Relaxed structures: Fm-3m GeTe(111) on P3121 Se(10-10)

4 cells of GeTe(111) on 3 of Se(10-10), with [10-1] along [1-210]; the film is strained by +3.6% and +2.6% in the plane and −2.5% along its normal. The learned potential PET-MAD placed the film on the substrate, for up to three pairs of terminations. DFT then relaxed up to 6 Å on each side of the interface, with the rest of the substrate held and the rest of the film rigid, and the same atoms of each slab alone.

The interface (28 Ge, 54 Se and 28 Te atoms), relaxed in r2SCAN+rVV10:
110
Lattice="4.312 0 0 0 15.0937 0 0 0 60.48" pbc="T T F"
Se 2.602 4.926 7.402
Se 2.602 9.957 7.402
Se 2.602 14.988 7.402
Se 1.185 1.598 8.181
Se 1.185 6.629 8.181
Se 1.185 11.66 8.181
Se 2.619 3.26 9.097
Se 2.619 8.291 9.097
Se 2.619 13.322 9.097
Se 0.456 5.018 11.281
Se 0.456 10.05 11.281
Se 0.456 15.081 11.281
Se 3.33 1.677 12.126
Se 3.33 6.708 12.126
Se 3.33 11.739 12.126
Se 0.491 3.354 12.977
Se 0.491 8.385 12.977
Se 0.491 13.417 12.977
Se 2.647 0 15.01
Se 2.647 5.031 15.01
Se 2.647 10.062 15.01
Se 1.174 1.677 15.86
Se 1.174 6.708 15.86
Se 1.174 11.739 15.86
Se 2.647 3.354 16.711
Se 2.647 8.385 16.711
Se 2.647 13.417 16.711
Se 0.491 0 18.744
Se 0.491 5.031 18.744
Se 0.491 10.062 18.744
Se 3.33 1.677 19.595
Se 3.33 6.708 19.595
Se 3.33 11.739 19.595
Se 0.491 3.354 20.445
Se 0.491 8.385 20.445
Se 0.491 13.417 20.445
Se 2.647 0 22.478
Se 2.647 5.031 22.478
Se 2.647 10.062 22.478
Se 1.183 11.763 23.259
Se 1.218 1.691 23.377
Se 1.174 6.689 23.387
Se 2.716 3.366 24.17
Se 2.628 8.387 24.202
Se 2.633 13.423 24.179
Se 0.445 10.196 26.037
Se 0.462 0.051 26.369
Se 0.865 4.903 26.606
Se 3.271 11.707 27.075
Se 3.369 1.727 27.29
Se 3.773 6.733 27.307
Se 0.91 8.568 27.745
Se 0.447 13.403 28.008
Se 0.526 3.303 28.329
Ge 2.352 14.652 29.911
Ge 2.247 7.078 30.035
Te 2.309 12.286 31.213
Te 0.124 0.845 31.269
Te 2.239 4.691 31.272
Te 0.005 8.337 31.369
Ge 0.162 13.397 32.744
Ge 0.114 5.816 32.816
Ge 2.383 1.971 33.217
Ge 2.398 9.514 33.252
Te 0.112 3.331 34.706
Te 2.24 7.176 34.727
Te 0.079 10.912 34.696
Te 2.277 14.734 34.71
Ge 0.127 0.842 36.359
Ge 2.282 4.616 36.359
Ge 0.127 8.389 36.359
Ge 2.282 12.162 36.359
Te 2.282 2.1 38.032
Te 0.127 5.873 38.032
Te 2.282 9.647 38.032
Te 0.127 13.42 38.032
Ge 0.127 3.358 39.705
Ge 2.282 7.131 39.705
Ge 0.127 10.905 39.705
Ge 2.282 14.678 39.705
Te 0.127 0.842 41.378
Te 2.282 4.616 41.378
Te 0.127 8.389 41.378
Te 2.282 12.162 41.378
Ge 2.282 2.1 43.051
Ge 0.127 5.873 43.051
Ge 2.282 9.647 43.051
Ge 0.127 13.42 43.051
Te 0.127 3.358 44.724
Te 2.282 7.131 44.724
Te 0.127 10.905 44.724
Te 2.282 14.678 44.724
Ge 0.127 0.842 46.397
Ge 2.282 4.616 46.397
Ge 0.127 8.389 46.397
Ge 2.282 12.162 46.397
Te 2.285 2.007 48.046
Te 2.285 9.554 48.046
Te 0.13 5.931 48.145
Te 0.13 13.477 48.145
Ge 2.269 7.238 49.577
Ge 2.269 14.785 49.577
Ge 0.134 3.412 50.09
Ge 0.134 10.959 50.09
Te 0.14 0.914 51.624
Te 2.29 4.511 51.591
Te 0.14 8.461 51.624
Te 2.29 12.058 51.591
Ge 2.289 2.141 52.973
Ge 2.289 9.688 52.973

The strained slab of Fm-3m GeTe(111) alone (28 Ge and 28 Te atoms), relaxed in r2SCAN+rVV10:
56
Lattice="4.312 0 0 0 15.0937 0 0 0 38.4" pbc="T T F"
Ge 2.372 7.049 7.779
Ge 2.373 14.592 7.784
Te 0.218 0.765 9.101
Te 2.372 4.696 9.094
Te 0.217 8.313 9.098
Te 2.372 12.238 9.096
Ge 0.216 5.817 10.599
Ge 0.216 13.362 10.6
Ge 2.367 1.972 11.066
Ge 2.369 9.517 11.066
Te 0.216 3.315 12.504
Te 2.371 7.164 12.526
Te 0.216 10.861 12.504
Te 2.371 14.711 12.527
Ge 0.214 0.822 14.183
Ge 2.37 4.595 14.183
Ge 0.214 8.369 14.183
Ge 2.37 12.142 14.183
Te 2.37 2.08 15.856
Te 0.214 5.853 15.856
Te 2.37 9.627 15.856
Te 0.214 13.4 15.856
Ge 0.214 3.337 17.529
Ge 2.37 7.111 17.529
Ge 0.214 10.884 17.529
Ge 2.37 14.658 17.529
Te 0.214 0.822 19.202
Te 2.37 4.595 19.202
Te 0.214 8.369 19.202
Te 2.37 12.142 19.202
Ge 2.37 2.08 20.875
Ge 0.214 5.853 20.875
Ge 2.37 9.627 20.875
Ge 0.214 13.4 20.875
Te 0.214 3.337 22.548
Te 2.37 7.111 22.548
Te 0.214 10.884 22.548
Te 2.37 14.658 22.548
Ge 0.214 0.822 24.221
Ge 2.37 4.595 24.221
Ge 0.214 8.369 24.221
Ge 2.37 12.142 24.221
Te 2.373 1.987 25.869
Te 2.373 9.534 25.869
Te 0.218 5.91 25.968
Te 0.218 13.457 25.968
Ge 2.357 7.218 27.4
Ge 2.357 14.764 27.4
Ge 0.222 3.392 27.913
Ge 0.222 10.938 27.913
Te 0.227 0.893 29.447
Te 2.378 4.49 29.414
Te 0.227 8.44 29.447
Te 2.378 12.037 29.414
Ge 2.377 2.121 30.796
Ge 2.377 9.668 30.796
